Relaxed structures: amorphous SiO2/HfO2 with an oxide layer of 75% Tm and 25% Pa

Each slab has the added oxide between SiO2 below and HfO2 above. Learned potentials melted, quenched and relaxed it. DFT then relaxed only its middle, for up to 12 steps.

A slab (Hf24O110Pa2Si24Tm6), relaxed in r2SCAN:
166
Lattice="10.5 0 0 0 10.5 0 0 0 29" pbc="T T F"
O 0.204 5.249 5.297
O 2.096 7.242 5.43
O 9.776 2.42 5.551
O 7.37 8.236 5.635
O 7.091 1.838 5.697
O 10 7.893 5.652
O 4.869 7.239 5.766
O 8.949 10.359 5.761
Si 0.604 6.722 5.917
Si 10.411 3.842 6.134
Si 8.625 1.405 6.183
Si 8.78 8.806 6.234
O 4.255 3.054 6.302
Si 3.409 7.758 6.275
O 3.461 9.398 6.299
Si 6.324 7.329 6.488
Si 5.748 2.313 6.585
O 1.421 3.504 6.717
O 7.015 5.874 6.677
O 9.135 4.276 7.046
O 5.224 0.851 7.106
Si 2.862 2.906 7.223
Si 3.783 0.12 7.33
O 2.651 1.291 7.293
O 6.499 3.457 7.457
Si 7.624 4.631 7.501
O 0.657 6.54 7.535
O 8.755 1.414 7.827
O 3.221 7.095 7.753
O 8.639 8.682 7.882
O 6.136 8.044 7.951
Si 1.826 6.92 8.576
O 3.176 3.6 8.682
Si 7.291 8.768 8.841
O 3.758 9.966 8.791
O 7.843 4.937 9.064
O 1.613 8.569 9.093
O 7.026 10.352 9.089
Si 8.059 1.099 9.212
O 2.014 1.164 9.661
Si 2.323 9.983 9.672
O 7.155 2.348 9.842
O 1.832 5.959 9.855
Si 2.979 2.48 10.018
O 9.253 0.851 10.243
O 7.625 7.993 10.172
Si 7.704 3.882 10.323
O 4.332 1.952 10.684
O 9.12 3.414 11.022
O 2.194 3.503 11.064
Si 2.445 5.124 11.115
O 4.05 5.337 11.091
O 6.586 4.471 11.332
O 2.091 9.832 11.278
Si 9.363 1.839 11.558
Tm 6.002 1.122 11.742
Si 7.118 8.051 11.704
O 5.83 7.063 11.771
Si 5.43 5.5 11.921
O 0.331 1.448 12.127
O 6.799 9.579 12.1
Si 1.063 10.483 12.42
O 8.104 1.472 12.476
O 1.715 5.594 12.5
O 8.317 7.272 12.53
O 0.04 9.321 12.839
O 5.18 5.191 13.473
Tm 0.709 7.35 13.504
O 2.089 0.423 13.623
O 5.882 1.122 13.789
Tm 1.791 3.864 14.138
Si 8.029 7.027 14.134
Tm 7.722 10.489 14.139
O 10.082 3.568 14.306
O 2.33 8.307 14.275
O 7.818 5.452 14.526
O 7 8.21 14.455
O 9.499 7.179 14.83
Si 2.415 9.825 14.796
O 3.754 3.312 15.001
O 9.372 0.983 15.116
O 1.042 5.69 15.248
O 3.959 10.038 15.235
Si 10.004 2.377 15.5
Tm 4.899 1.425 15.63
Pa 5.215 4.837 15.599
Hf 9.514 5.137 15.631
Tm 5.198 8.327 15.743
O 3.79 6.525 15.76
O 1.125 2.658 15.911
O 6.349 3.1 16.045
O 1.442 10.111 16.037
O 6.555 10.201 16.042
O 6.342 6.506 16.317
O 9.064 3.215 16.587
Pa 2.198 6.539 17.226
O 3.475 4.529 17.455
O 8.849 5.668 17.47
O 3.238 8.489 17.526
O 3.166 1.307 17.611
O 5.731 1.366 17.814
O 0.856 4.823 17.771
O 0.727 8.168 17.817
Hf 1.921 2.987 17.914
O 5.752 8.345 17.874
O 0.654 1.343 18.013
Hf 7.165 2.898 17.95
Hf 1.769 10.067 17.956
Hf 6.931 10.081 17.977
O 6.186 4.751 18.075
Hf 7.158 6.703 18.224
O 8.293 8.581 18.223
O 8.243 1.034 18.351
O 3.368 6.494 19.143
Hf 4.383 1.317 19.35
O 8.635 3.33 19.324
Hf 4.55 4.731 19.315
Hf 9.863 4.959 19.268
Hf 4.347 8.324 19.343
Hf 9.825 1.565 19.418
Hf 9.909 8.127 19.363
O 3.295 3.067 19.525
O 3.203 10.059 19.55
O 8.573 6.519 19.742
O 0.263 10.037 19.723
O 5.851 2.962 19.789
O 0.639 3.162 19.763
O 0.63 6.539 19.843
O 5.797 6.617 19.814
O 5.818 10.086 19.776
O 4.659 1.317 21.464
O 9.91 1.318 21.463
O 4.659 4.818 21.466
O 9.91 4.817 21.461
O 4.66 8.316 21.462
O 9.909 8.323 21.462
O 1.938 1.322 21.658
O 7.188 1.315 21.663
O 1.938 4.821 21.66
O 7.186 4.814 21.66
O 1.937 8.323 21.655
O 7.187 8.319 21.661
Hf 0.824 3.071 21.946
Hf 6.072 3.064 21.949
Hf 0.823 6.572 21.943
Hf 6.073 6.566 21.948
Hf 0.821 10.072 21.944
Hf 6.073 10.067 21.949
Hf 3.407 1.318 23.049
Hf 8.66 4.816 23.047
Hf 3.407 8.32 23.046
Hf 8.66 8.319 23.049
Hf 8.661 1.316 23.051
Hf 3.409 4.819 23.051
O 4.704 3.067 23.423
O 9.955 3.07 23.419
O 4.706 6.571 23.422
O 9.956 6.571 23.416
O 4.698 10.067 23.417
O 9.951 10.072 23.419
O 2.262 3.071 23.475
O 7.513 3.067 23.476
O 2.263 6.572 23.47
O 7.515 6.566 23.471
O 2.256 10.071 23.474
O 7.508 10.068 23.482

A slab (Hf24O110Pa2Si24Tm6), relaxed in r2SCAN:
166
Lattice="10.5 0 0 0 10.5 0 0 0 29" pbc="T T F"
O 7.592 0.254 5.098
O 5.003 0.852 5.088
O 8.409 8.034 5.103
O 10.147 10.115 5.324
O 2.281 0.068 5.374
O 4.732 4.597 5.538
O 7.334 5.437 5.475
O 6.743 2.852 5.643
Si 8.635 9.6 5.625
Si 6.46 1.243 5.758
O 3.147 2.494 5.841
O 2.041 4.934 5.811
Si 3.574 0.929 5.886
O 9.927 5.965 5.908
Si 8.407 6.592 5.934
Si 6.264 4.363 6.093
Si 3.355 4.049 6.226
Si 0.918 10.482 6.272
Si 0.693 5.272 6.679
O 0.814 1.424 6.995
O 8.428 9.501 7.235
O 0.218 3.897 7.344
O 3.861 0.274 7.362
O 6.341 0.931 7.351
O 7.872 6.981 7.426
O 5.873 8.886 7.542
O 0.94 9.397 7.476
O 6.105 4.55 7.725
O 3.555 4.084 7.852
O 1.153 6.205 7.907
Si 7.405 8.448 7.93
Si 5.293 10.36 8.003
Si 0.314 2.493 8.085
O 9.287 2.164 8.478
Si 4.897 4.13 8.765
Si 0.976 9.264 9.098
O 5.191 2.599 9.205
O 1.261 2.456 9.407
Si 0.65 6.437 9.413
O 0.073 7.974 9.422
O 7.645 8.596 9.531
O 5.178 0.008 9.594
O 0.409 0.059 9.874
Si 8.543 2.301 9.945
O 2.388 9.001 9.937
O 4.753 5.087 9.985
O 7.344 1.22 10.158
Si 5.709 1.444 10.155
O 10.164 5.469 10.158
O 7.856 3.649 10.526
Si 0.72 1.472 10.585
O 1.87 6.541 10.584
O 9.748 2.008 11.042
Si 7.576 8.262 11.111
Si 2.426 7.954 11.2
O 6.178 7.43 11.323
O 5.166 1.65 11.642
O 3.912 7.74 11.784
O 8.864 7.725 11.833
Tm 5.024 5.623 11.899
O 1.523 1.588 11.965
Tm 10.361 6.298 12.132
O 6.865 9.465 12.08
Si 7.876 3.855 12.178
Si 5.335 8.534 12.393
O 1.454 8.231 12.492
O 9.286 4.538 12.561
O 6.667 4.702 12.701
O 4.58 9.881 12.947
Tm 6.597 0.88 13.04
Tm 3.376 1.198 13.018
O 8.012 2.42 12.981
O 3.788 4.478 13.129
Tm 0.062 3.069 13.378
O 0.997 5.063 13.641
O 5.592 7.568 13.754
O 4.991 1.949 14.15
O 2.014 2.745 14.496
Hf 2.702 4.789 14.588
Tm 1.902 8.593 14.56
O 2.526 0.12 14.812
O 3.299 6.945 14.889
O 8.981 5.893 15.224
Si 4.905 7.213 15.172
O 9.586 3.063 15.321
O 6.781 0.697 15.409
Si 5.592 1.854 15.612
O 0.347 7.79 15.664
O 8.281 8.371 15.758
O 5.517 5.931 15.915
Hf 2.358 1.656 16.137
O 6.146 3.281 16.095
Si 9.404 7.221 16.084
Pa 8.208 4.161 16.172
O 5.132 8.472 16.228
O 3.386 4.091 16.418
O 4.475 1.273 16.613
Hf 7.058 9.559 16.618
O 0.6 1.053 16.732
Hf 4.899 4.818 17.507
O 9.214 6.658 17.636
O 7.111 4.958 17.794
O 8.203 2.603 17.89
O 3.368 6.603 17.909
O 8.427 10.339 17.913
O 2.76 2.197 18.13
Hf 9.871 1.419 18.216
Hf 4.704 8.156 18.298
O 6.87 8.166 18.263
O 3.278 9.771 18.275
O 5.766 10.107 18.287
Hf 4.519 1.209 18.725
O 0.182 3.191 18.803
O 5.37 3.17 18.759
O 5.509 6.299 19.092
Pa 7.722 6.461 19.273
O 1.032 7.966 19.492
O 0.711 0.736 19.588
Hf 2.356 6.526 19.641
Hf 1.798 2.735 19.741
Hf 7.224 2.85 19.669
Hf 7.408 10.044 19.682
Hf 1.944 9.712 19.753
O 2.756 4.561 20.042
O 6.099 1.153 20.081
O 8.592 1.199 20.146
O 8.296 4.559 20.22
O 3.573 8.068 20.196
O 3.233 1.057 20.298
O 8.421 8.277 20.271
O 2.076 2.863 21.86
O 7.325 2.866 21.87
O 2.074 6.367 21.864
O 7.321 6.369 21.876
O 2.072 9.858 21.86
O 7.319 9.862 21.872
O 4.605 2.862 22.061
O 9.852 2.864 22.065
O 4.604 6.362 22.058
O 9.85 6.364 22.064
O 4.601 9.86 22.066
O 9.848 9.86 22.069
Hf 3.491 1.111 22.343
Hf 3.49 4.612 22.342
Hf 3.487 8.11 22.345
Hf 8.74 1.112 22.354
Hf 8.738 4.613 22.357
Hf 8.734 8.112 22.359
Hf 0.83 2.86 23.448
Hf 0.828 9.858 23.449
Hf 6.075 2.861 23.454
Hf 0.824 6.361 23.45
Hf 6.069 6.361 23.457
Hf 6.073 9.86 23.457
O 2.123 1.109 23.813
O 7.37 1.114 23.825
O 2.123 4.607 23.817
O 7.369 4.609 23.832
O 2.123 8.114 23.823
O 7.369 8.116 23.837
O 4.928 1.113 23.877
O 10.183 1.112 23.877
O 4.926 4.614 23.874
O 10.182 4.614 23.879
O 4.926 8.108 23.877
O 10.181 8.109 23.881

A slab (Hf24O110Pa2Si24Tm6), relaxed in r2SCAN:
166
Lattice="10.5 0 0 0 10.5 0 0 0 29" pbc="T T F"
O 1.678 7.81 5.127
O 2.26 10.498 5.36
O 1.025 2.388 5.57
O 1.518 5.007 5.625
O 9.948 6.637 5.592
O 4.038 8.484 5.779
O 7.526 5.428 5.898
Si 1.042 6.544 5.909
Si 2.509 8.99 5.885
Si 2.102 1.363 6.235
O 3.497 2.172 6.225
O 5.747 3.474 6.3
Si 0.705 3.779 6.345
O 9.637 4.157 6.318
O 5.216 6.1 6.26
O 5.687 0.768 6.385
Si 9.001 5.64 6.447
Si 6.244 4.941 6.746
Si 4.978 2.168 6.84
Si 4.938 7.596 6.788
O 6.199 8.6 7.06
O 2.074 9.091 7.438
O 1.365 6.654 7.508
Si 6.011 10.142 7.526
O 1.629 1.094 7.784
O 0.963 3.523 7.947
O 8.922 6.267 7.939
O 7.383 0.137 8.194
O 9.574 1.588 8.243
O 4.189 7.248 8.156
O 6.573 4.87 8.353
Si 1.471 7.997 8.433
O 4.911 2.234 8.483
Si 0.591 2.062 8.587
O 4.709 10.22 8.552
O 10.448 8.305 8.86
Si 8.236 1.189 9.062
Si 9.135 7.39 9.085
O 7.533 2.624 9.203
O 7.788 8.157 9.357
Si 4.603 1.009 9.551
Si 6.867 4.001 9.685
Si 3.837 7.217 9.72
O 2.401 7.969 9.773
O 0.625 1.975 10.233
O 8.547 0.44 10.432
O 3.167 0.997 10.355
O 3.481 5.761 10.39
O 9.712 6.682 10.436
O 7.884 4.872 10.598
O 5.651 3.737 10.657
O 5.679 0.839 10.767
O 4.981 7.877 10.76
Tm 7.196 9.456 10.8
O 10.449 4.266 10.93
Si 9.287 5.34 11.159
Si 10.355 2.74 11.446
Si 2.909 0.431 11.874
O 8.829 2.554 12.035
Si 3.255 5.436 11.951
O 3.797 9.599 12.071
Tm 5.41 2.485 12.226
Si 4.505 8.201 12.329
O 8.059 8.275 12.258
O 1.442 10.425 12.342
O 3.867 4.014 12.406
O 0.249 8.129 12.603
O 9.241 5.829 12.732
O 3.83 6.774 12.763
O 3.406 1.597 12.905
O 0.643 2.61 12.873
O 1.905 5.303 12.867
Si 9.267 7.477 12.858
Si 1.071 9.242 13.414
O 5.512 8.435 13.556
Hf 2.319 3.344 13.672
O 8.281 0.242 13.952
O 6.491 2.731 14.104
Pa 8.653 2.337 14.178
O 2.374 8.642 14.186
O 9.226 7.577 14.502
O 0.348 9.945 14.741
Tm 2.678 6.451 14.795
O 3.702 4.432 15.104
Si 5.279 8.711 15.178
O 2.026 2.019 15.314
O 8.499 4.122 15.285
O 1.163 4.56 15.281
O 4.487 10.079 15.429
Pa 8.777 9.458 15.59
Tm 9.832 5.821 15.678
Tm 2.488 10.461 15.697
O 6.782 8.869 15.754
Tm 5.868 3.788 15.941
O 4.507 7.397 15.88
O 8.728 1.403 16.096
O 1.22 7.064 16.273
Hf 2.335 3.533 16.619
O 4.154 2.674 16.836
O 8.842 7.506 16.915
O 6.4 5.538 17.303
O 6.551 2.55 17.569
O 3.039 5.32 17.694
O 9.449 10.186 17.692
O 3.07 0.211 17.809
O 10.134 5.543 17.896
Hf 4.742 6.541 17.947
O 6.511 0.086 18.028
Hf 8.16 1.441 18.003
Hf 4.858 1.387 18.179
Hf 1.445 6.711 18.175
Hf 7.916 6.632 18.395
O 1.567 3.365 18.503
O 3.255 7.859 18.511
O 6.139 7.718 18.733
O 9.325 2.675 18.92
O 0.928 8.36 19.131
Hf 10.129 4.301 19.504
Hf 2.785 9.603 19.45
Hf 9.96 9.636 19.534
O 4.316 2.591 19.605
Hf 3.163 4.159 19.628
O 8.414 8.257 19.59
Hf 6.662 9.426 19.613
O 4.548 5.606 19.821
O 8.479 5.447 19.932
O 4.717 10.36 19.908
O 1.185 0.235 20.026
O 8.22 0.341 19.985
O 1.362 5.495 19.996
O 2.997 4.3 21.665
O 6.499 4.3 21.667
O 9.999 4.301 21.669
O 2.999 9.55 21.654
O 6.496 9.552 21.655
O 9.999 9.555 21.653
O 2.998 1.576 21.849
O 9.999 6.827 21.849
O 6.498 1.576 21.852
O 9.998 1.581 21.85
O 2.999 6.824 21.86
O 6.499 6.824 21.858
Hf 1.247 0.461 22.136
Hf 4.747 0.46 22.135
Hf 8.248 0.463 22.135
Hf 1.248 5.709 22.149
Hf 4.748 5.71 22.15
Hf 8.249 5.709 22.151
Hf 2.998 3.042 23.245
Hf 6.498 3.042 23.247
Hf 9.999 3.043 23.248
Hf 2.999 8.298 23.241
Hf 6.499 8.299 23.241
Hf 9.999 8.297 23.236
O 1.249 4.335 23.621
O 4.747 4.335 23.62
O 8.247 4.335 23.623
O 1.247 9.588 23.607
O 4.746 9.589 23.608
O 8.245 9.588 23.604
O 1.248 1.893 23.667
O 4.747 1.893 23.665
O 8.248 1.893 23.669
O 1.244 7.148 23.671
O 4.749 7.148 23.674
O 8.252 7.149 23.671

A slab (Hf24O110Pa2Si24Tm6), relaxed in r2SCAN:
166
Lattice="10.5 0 0 0 10.5 0 0 0 29" pbc="T T F"
O 0.426 2.668 5.001
O 3.056 2.138 5.123
O 5.72 2.302 5.066
O 8.345 2.953 5.154
O 6.562 4.777 5.632
Si 6.883 3.196 5.761
Si 4.426 1.811 5.914
Si 9.728 3.36 5.862
Si 1.737 2.535 5.957
O 10.031 4.957 5.987
O 4.343 6.039 5.956
O 3.531 8.483 6.034
O 1.696 6.511 6.135
O 4.562 0.267 6.291
Si 3.181 6.99 6.536
O 1.871 3.975 6.725
Si 5.746 5.693 6.681
Si 0.891 5.282 6.827
O 1.403 1.349 7.033
O 6.633 6.939 7.169
Si 4.098 9.515 7.157
O 4.299 2.592 7.337
O 6.863 2.815 7.356
O 9.836 2.84 7.416
O 9.449 0.381 7.891
Si 0.095 1.511 7.989
O 5.412 4.876 8.042
O 5.341 8.984 8.046
Si 5.512 3.273 8.156
O 3.284 7.019 8.171
O 7.892 8.933 8.218
O 2.936 9.624 8.309
O 0.522 5.616 8.365
Si 6.588 8.017 8.373
Si 2.532 8.221 9.047
Si 8.366 10.32 8.972
O 0.955 8.126 9.119
O 7.131 0.794 9.375
O 0.772 1.409 9.435
O 5.615 2.835 9.692
Si 0.96 5.192 9.899
O 6.451 7.636 9.907
O 2.547 5.339 10.174
Si 6.937 2.102 10.332
O 8.233 3.042 10.328
O 9.084 9.937 10.331
O 0.544 3.685 10.448
Tm 9.88 8.046 10.368
O 3.139 7.909 10.586
Si 1.116 2.167 10.788
O 0.005 6.015 10.917
Si 3.396 6.338 11.139
O 2.688 2.087 11.188
O 4.963 5.971 11.168
Si 6.323 6.866 11.323
O 7.752 6.166 11.428
Tm 8.969 4.506 11.556
O 0.578 9.134 11.774
O 0.215 1.454 11.949
O 6.597 1.8 11.915
Si 3.197 2.799 12.595
O 4.694 3.439 12.565
O 2.729 6.426 12.606
O 6.11 7.823 12.617
Si 0.103 10.458 12.597
O 2.033 3.825 12.883
Tm 2.292 8.494 12.943
Si 6.1 2.801 13.1
O 9.091 10.257 13.138
O 7.306 3.994 13.274
O 4.114 9.395 13.41
O 9.652 4.817 13.658
O 3.259 1.734 13.827
Si 5.463 8.65 13.85
O 1.223 10.323 13.788
Tm 1.282 5.336 13.999
O 6.721 9.674 14.33
O 5.974 2.179 14.549
Si 8.294 4.503 14.505
Si 8.354 9.782 14.474
O 1.285 7.444 14.609
O 9.02 8.464 15.104
O 5.119 7.776 15.18
Pa 2.517 0.725 15.448
O 7.877 5.651 15.543
O 8.471 0.475 15.579
O 0.755 1.931 15.645
O 8.559 3.37 15.644
O 1.827 4.633 15.904
Tm 6.33 0.856 16.061
Hf 0.132 8.028 16.082
O 4.417 10.321 16.052
O 1.422 9.625 16.371
Hf 9.567 1.876 16.546
O 10.292 6.19 16.998
Hf 4.897 8.512 17.002
Hf 8.491 5.108 17.364
O 6.527 9.565 17.499
O 2.768 1.039 17.774
O 7.259 1.618 17.848
O 5.931 6.945 17.809
O 9.893 3.524 17.896
Pa 1.49 4.73 17.855
O 3.114 6.192 17.918
O 10.293 0.889 18.145
O 3.33 3.528 18.066
O 6.851 4.25 18.115
O 10.404 8.668 18.066
Tm 4.87 5.012 18.334
O 3.247 8.781 18.267
Hf 1.463 10.123 18.501
O 8.448 6.389 19.055
Hf 6.884 10.402 19.302
O 5.28 1.171 19.549
Hf 3.33 2.102 19.519
O 1.161 6.303 19.533
Hf 6.877 2.77 19.56
Hf 2.969 7.346 19.634
Hf 10.031 7.546 19.614
Hf 10.156 2.215 19.721
Hf 6.583 7.291 19.696
O 1.384 3.561 19.89
O 1.558 1.023 20.004
O 8.317 1.143 20.041
O 4.806 6.357 20.037
O 8.266 8.804 20.041
O 5.479 8.968 19.982
O 5.013 3.638 20.077
O 1.436 8.793 20.132
O 8.602 3.669 20.166
O 3.237 2.459 21.746
O 6.744 2.457 21.749
O 10.234 2.459 21.749
O 3.235 7.711 21.739
O 6.739 7.706 21.741
O 10.234 7.71 21.738
O 3.234 4.984 21.942
O 6.737 4.983 21.941
O 10.232 4.984 21.941
O 3.238 10.237 21.935
O 6.737 10.234 21.93
O 10.234 10.237 21.933
Hf 1.482 3.87 22.232
Hf 4.985 3.872 22.233
Hf 8.484 3.866 22.236
Hf 1.484 9.123 22.219
Hf 4.986 9.12 22.223
Hf 8.485 9.117 22.219
Hf 3.237 1.206 23.328
Hf 6.738 1.199 23.328
Hf 10.234 1.202 23.328
Hf 3.232 6.459 23.325
Hf 6.735 6.456 23.328
Hf 10.233 6.458 23.325
O 1.485 0.056 23.747
O 8.483 0.051 23.749
O 1.487 2.497 23.703
O 4.984 2.498 23.703
O 8.486 2.494 23.711
O 8.485 7.749 23.697
O 1.481 7.75 23.691
O 4.981 7.752 23.697
O 4.989 0.055 23.751
O 1.482 5.309 23.756
O 4.984 5.311 23.755
O 8.482 5.307 23.758

A slab (Hf24O110Pa2Si24Tm6), relaxed in r2SCAN:
166
Lattice="10.5 0 0 0 10.5 0 0 0 30" pbc="T T F"
O 8.34 2.939 5.438
O 9.342 5.638 5.678
O 2.795 9.296 5.868
O 4.373 0.968 6.026
O 0.444 3.66 6.036
O 0.24 7.899 6.002
Si 9.357 4.074 6.124
O 2.63 5.498 6.143
O 7.881 7.636 6.399
O 5.598 9.187 6.448
Si 9.432 7.019 6.545
O 2.979 3.093 6.643
O 5.832 3.13 6.567
Si 4.148 9.952 6.574
O 5.072 6.774 6.736
Si 1.552 8.604 6.741
Si 7.42 2.819 6.846
Si 1.805 4.212 6.768
Si 4.413 2.364 6.875
Si 6.339 7.835 7.013
Si 3.541 6.37 7.191
O 8.438 3.956 7.522
O 2.469 7.542 7.606
O 0.802 9.751 7.605
O 7.462 1.465 7.78
O 9.897 6.681 8.085
O 1.189 4.68 8.225
O 3.784 10.035 8.166
O 4.423 2.023 8.463
O 3.766 5.393 8.466
O 6.7 7.83 8.59
Si 0.62 0.262 8.844
O 9.77 1.144 8.83
O 1.883 1.278 8.844
Si 3.447 0.871 9.028
Si 0.252 5.694 9.086
Si 8.202 1.289 9.234
O 7.387 0.101 9.869
Si 3.147 6.002 9.886
O 1.546 6.373 9.905
O 4.187 7.283 9.989
Si 5.802 7.471 9.965
O 0.564 9.695 10.039
O 9.753 4.906 10.096
O 8.328 2.575 10.3
O 3.789 0.526 10.541
O 6.487 6.226 10.748
O 6.016 8.725 10.956
Si 9.103 3.795 11.138
O 3.399 5.002 11.139
O 8.702 8.743 11.117
Si 7.347 9.592 11.094
Si 10.239 9.298 11.339
O 0.517 8.013 11.921
O 7.898 4.526 12.035
Si 6.783 5.657 12.237
O 10.116 0.096 12.251
O 10.201 3.43 12.274
Tm 4.342 0.718 12.444
O 4.273 2.765 12.361
O 6.972 10.455 12.418
Si 3.988 4.314 12.482
O 5.358 5.155 12.923
O 7.22 6.765 13.401
O 2.459 10.461 13.406
Si 0.724 7.613 13.454
O 4.624 8.919 13.717
O 2.958 4.54 13.773
O 0.171 6.134 13.785
O 2.3 7.753 13.785
Si 7.221 0.151 13.994
Tm 0.701 4.069 14.032
Tm 0.22 0.288 14.147
Si 3.062 9.142 14.144
O 5.827 0.966 14.309
O 8.528 0.984 14.364
O 10.322 8.593 14.396
Hf 5.809 7.594 14.749
O 7.208 9.234 14.851
O 0.178 2.24 15.128
Tm 8.99 6.687 15.106
O 4.272 2.684 15.551
O 6.905 2.959 15.577
Si 5.671 1.915 15.667
Hf 3.73 4.575 15.745
O 4.264 6.606 15.694
O 2.953 9.441 15.714
O 9.649 4.61 15.772
Hf 8.794 2.517 15.917
O 7.029 6.489 16.039
O 1.9 4.406 16.329
O 9.197 8.038 16.791
O 8.638 0.729 16.903
O 5.817 0.866 16.895
O 5.551 8.427 16.858
Hf 3.337 8.217 17.2
Pa 7.664 9.493 17.22
O 1.462 7.536 17.265
O 5.091 4.624 17.379
Hf 5.962 6.518 17.767
O 8.835 3.235 17.884
Pa 0.344 4.369 17.869
Hf 10.482 7.873 18.489
O 4.048 6.759 18.574
O 3.471 9.662 18.562
O 3.724 2.514 18.801
O 9.646 6.059 18.763
O 7.366 7.64 18.829
O 9.461 9.576 18.799
Tm 4.971 0.738 18.887
Hf 5.131 3.851 19.244
O 1.742 5.072 19.192
O 6.826 10.186 19.207
O 0.259 2.89 19.373
O 6.552 2.5 19.545
O 6.513 5.381 19.477
Hf 8.607 2.677 19.85
O 1.471 7.874 19.974
Hf 8.167 6.192 20.235
O 1.291 0.517 20.263
Tm 2.191 2.371 20.332
Hf 2.937 6.37 20.276
Hf 2.58 9.631 20.423
Hf 8.29 9.691 20.386
O 3.916 0.754 20.832
O 9.021 0.967 20.806
O 8.953 4.401 20.778
O 3.965 4.557 20.762
O 9.146 7.879 20.843
O 3.941 7.972 20.934
O 2.692 2.664 22.485
O 7.943 2.664 22.475
O 2.693 6.163 22.487
O 7.944 6.164 22.475
O 2.692 9.666 22.486
O 7.943 9.665 22.476
O 5.218 2.66 22.681
O 10.47 2.661 22.676
O 5.218 6.159 22.679
O 10.471 6.161 22.674
O 5.218 9.66 22.681
O 10.469 9.659 22.677
Hf 4.105 0.91 22.973
Hf 9.357 0.91 22.961
Hf 4.105 4.409 22.972
Hf 9.357 4.41 22.96
Hf 4.106 7.91 22.971
Hf 9.357 7.91 22.96
Hf 1.44 2.659 24.068
Hf 6.694 2.659 24.062
Hf 1.439 6.159 24.068
Hf 6.693 6.159 24.062
Hf 1.44 9.659 24.069
Hf 6.694 9.659 24.063
O 2.734 0.913 24.445
O 7.987 0.912 24.433
O 2.734 4.41 24.444
O 7.987 4.412 24.431
O 2.735 7.912 24.442
O 7.986 7.911 24.43
O 0.293 0.91 24.488
O 5.547 0.909 24.494
O 0.293 4.411 24.49
O 5.547 4.41 24.493
O 0.292 7.909 24.49
O 5.546 7.909 24.493
